Relaxed crystal structures

Pd2CuSn (Pmma), relaxed in r2SCAN:
{"group": "Pmma", "cell": {"a": 7.973, "b": 3.879, "c": 7.961}, "sites": [["Pd", "2e", 0.25, 0, 0.0014], ["Pd", "2f", 0.25, 0.5, 0.2639], ["Pd", "4i", 0.0116, 0, 0.7406], ["Cu", "2e", 0.25, 0, 0.5], ["Cu", "2f", 0.25, 0.5, 0.7449], ["Sn", "2b", 0, 0.5, 0], ["Sn", "2d", 0, 0.5, 0.5]]}

PdSn (Pnma), relaxed in PBEsol:
{"group": "Pnma", "cell": {"a": 6.086, "b": 3.966, "c": 6.282}, "sites": [["Pd", "4c", 0.012, 0.25, 0.1864], ["Sn", "4c", 0.1888, 0.25, 0.5981]]}

PdCuSn (P4/nmm), relaxed in r2SCAN:
{"group": "P4/nmm", "origin": 1, "cell": {"a": 3.912, "c": 6.548}, "sites": [["Cu", "2a", 0, 0, 0], ["Pd", "2c", 0, 0.5, 0.2787], ["Sn", "2c", 0, 0.5, 0.6956]]}

PdCuSn (F-43m), relaxed in r2SCAN:
{"group": "F-43m", "cell": {"a": 6.06}, "sites": [["Sn", "4a", 0, 0, 0], ["Cu", "4b", 0.5, 0.5, 0.5], ["Pd", "4c", 0.25, 0.25, 0.25]]}

Pd2Cu4Sn (P4/nmm), relaxed in r2SCAN:
{"group": "P4/nmm", "origin": 1, "cell": {"a": 3.836, "c": 13.543}, "sites": [["Cu", "2a", 0, 0, 0], ["Pd", "2c", 0, 0.5, 0.1253], ["Cu", "2c", 0, 0.5, 0.8736], ["Cu", "4f", 0, 0, 0.2521], ["Sn", "2c", 0, 0.5, 0.4119], ["Pd", "2c", 0, 0.5, 0.6153]]}

Pd2Cu5Sn (P4/mmm), relaxed in r2SCAN:
{"group": "P4/mmm", "cell": {"a": 3.867, "c": 7.257}, "sites": [["Pd", "1a", 0, 0, 0], ["Sn", "1c", 0.5, 0.5, 0], ["Cu", "4i", 0, 0.5, 0.2671], ["Cu", "1b", 0, 0, 0.5], ["Pd", "1d", 0.5, 0.5, 0.5]]}

PdCuSn (P-62m), relaxed in r2SCAN:
{"group": "P-62m", "cell": {"a": 6.426, "c": 4.267}, "sites": [["Cu", "3f", 0.2235, 0, 0], ["Pd", "3g", 0.4708, 0, 0.5], ["Sn", "2c", "1/3", "2/3", 0], ["Sn", "1b", 0, 0, 0.5]]}

PdCuSn (P63/mmc), relaxed in r2SCAN:
{"group": "P6_3/mmc", "cell": {"a": 4.547, "c": 5.455}, "sites": [["Pd", "2c", "1/3", "2/3", 0.25], ["Cu", "2a", 0, 0, 0], ["Sn", "2d", "1/3", "2/3", 0.75]]}

PdSn (Fm-3m), relaxed in r2SCAN:
{"group": "Fm-3m", "cell": {"a": 5.491}, "sites": [["Pd", "4a", 0, 0, 0], ["Sn", "4b", 0.5, 0.5, 0.5]]}

PdSn (P-6m2), relaxed in r2SCAN:
{"group": "P-6m2", "cell": {"a": 3.951, "c": 3.037}, "sites": [["Pd", "1a", 0, 0, 0], ["Sn", "1d", "1/3", "2/3", 0.5]]}

PdCuSn (Pnma), relaxed in r2SCAN:
{"group": "Pnma", "cell": {"a": 6.777, "b": 3.377, "c": 8.438}, "sites": [["Sn", "4c", 0.1205, 0.25, 0.7342], ["Cu", "4c", 0.0953, 0.25, 0.0792], ["Pd", "4c", 0.6583, 0.25, 0.0827]]}

Pd2Cu4Sn (P4/nmm), relaxed in r2SCAN:
{"group": "P4/nmm", "origin": 1, "cell": {"a": 3.775, "c": 13.964}, "sites": [["Cu", "2a", 0, 0, 0], ["Cu", "2c", 0, 0.5, 0.1246], ["Pd", "2c", 0, 0.5, 0.8748], ["Cu", "4f", 0, 0, 0.2504], ["Sn", "2c", 0, 0.5, 0.4208], ["Pd", "2c", 0, 0.5, 0.6203]]}

PdCuSn (I4/mmm), relaxed in PBEsol:
{"group": "I4/mmm", "cell": {"a": 3.809, "c": 13.493}, "sites": [["Cu", "4c", 0, 0.5, 0], ["Pd", "4e", 0, 0, 0.1299], ["Sn", "4e", 0, 0, 0.3326]]}

Pd5Cu10Sn3 (I4mm), relaxed in r2SCAN:
{"group": "I4mm", "cell": {"a": 3.836, "c": 35.054}, "sites": [["Cu", "4b", 0, 0.5, 0], ["Cu", "4b", 0, 0.5, 0.112], ["Cu", "4b", 0, 0.5, 0.2098], ["Cu", "4b", 0, 0.5, 0.3072], ["Pd", "2a", 0, 0, 0.0546], ["Sn", "2a", 0, 0, 0.5567], ["Pd", "2a", 0, 0, 0.1609], ["Cu", "2a", 0, 0, 0.6616], ["Cu", "2a", 0, 0, 0.2587], ["Pd", "2a", 0, 0, 0.7582], ["Pd", "2a", 0, 0, 0.3582], ["Sn", "2a", 0, 0, 0.8703], ["Sn", "2a", 0, 0, 0.4362], ["Pd", "2a", 0, 0, 0.9494]]}

Pd5Cu10Sn3 (I4mm), relaxed in PBEsol:
{"group": "I4mm", "cell": {"a": 3.804, "c": 35.047}, "sites": [["Cu", "4b", 0, 0.5, 0], ["Cu", "4b", 0, 0.5, 0.1116], ["Cu", "4b", 0, 0.5, 0.2095], ["Cu", "4b", 0, 0.5, 0.307], ["Pd", "2a", 0, 0, 0.0543], ["Sn", "2a", 0, 0, 0.5565], ["Pd", "2a", 0, 0, 0.1605], ["Cu", "2a", 0, 0, 0.6613], ["Cu", "2a", 0, 0, 0.2584], ["Pd", "2a", 0, 0, 0.758], ["Pd", "2a", 0, 0, 0.3577], ["Sn", "2a", 0, 0, 0.871], ["Sn", "2a", 0, 0, 0.4353], ["Pd", "2a", 0, 0, 0.9499]]}

Pd5Cu10Sn3 (P4mm), relaxed in r2SCAN:
{"group": "P4mm", "cell": {"a": 3.98, "c": 16.195}, "sites": [["Cu", "2c", 0.5, 0, 0], ["Cu", "1a", 0, 0, 0.0908], ["Cu", "1b", 0.5, 0.5, 0.0895], ["Cu", "2c", 0.5, 0, 0.1792], ["Cu", "1a", 0, 0, 0.2697], ["Cu", "1b", 0.5, 0.5, 0.2676], ["Cu", "2c", 0.5, 0, 0.3585], ["Pd", "1a", 0, 0, 0.4679], ["Sn", "1b", 0.5, 0.5, 0.4775], ["Pd", "2c", 0.5, 0, 0.5979], ["Pd", "1a", 0, 0, 0.7211], ["Sn", "1b", 0.5, 0.5, 0.7223], ["Sn", "1a", 0, 0, 0.8837], ["Pd", "1b", 0.5, 0.5, 0.8905]]}

Pd5Cu10Sn3 (I4mm), relaxed in r2SCAN:
{"group": "I4mm", "cell": {"a": 3.806, "c": 35.576}, "sites": [["Cu", "4b", 0, 0.5, 0], ["Cu", "4b", 0, 0.5, 0.1113], ["Cu", "4b", 0, 0.5, 0.2091], ["Cu", "4b", 0, 0.5, 0.3067], ["Pd", "2a", 0, 0, 0.0541], ["Sn", "2a", 0, 0, 0.5564], ["Pd", "2a", 0, 0, 0.1601], ["Cu", "2a", 0, 0, 0.6608], ["Pd", "2a", 0, 0, 0.258], ["Cu", "2a", 0, 0, 0.7576], ["Pd", "2a", 0, 0, 0.3576], ["Sn", "2a", 0, 0, 0.8717], ["Sn", "2a", 0, 0, 0.4348], ["Pd", "2a", 0, 0, 0.9502]]}
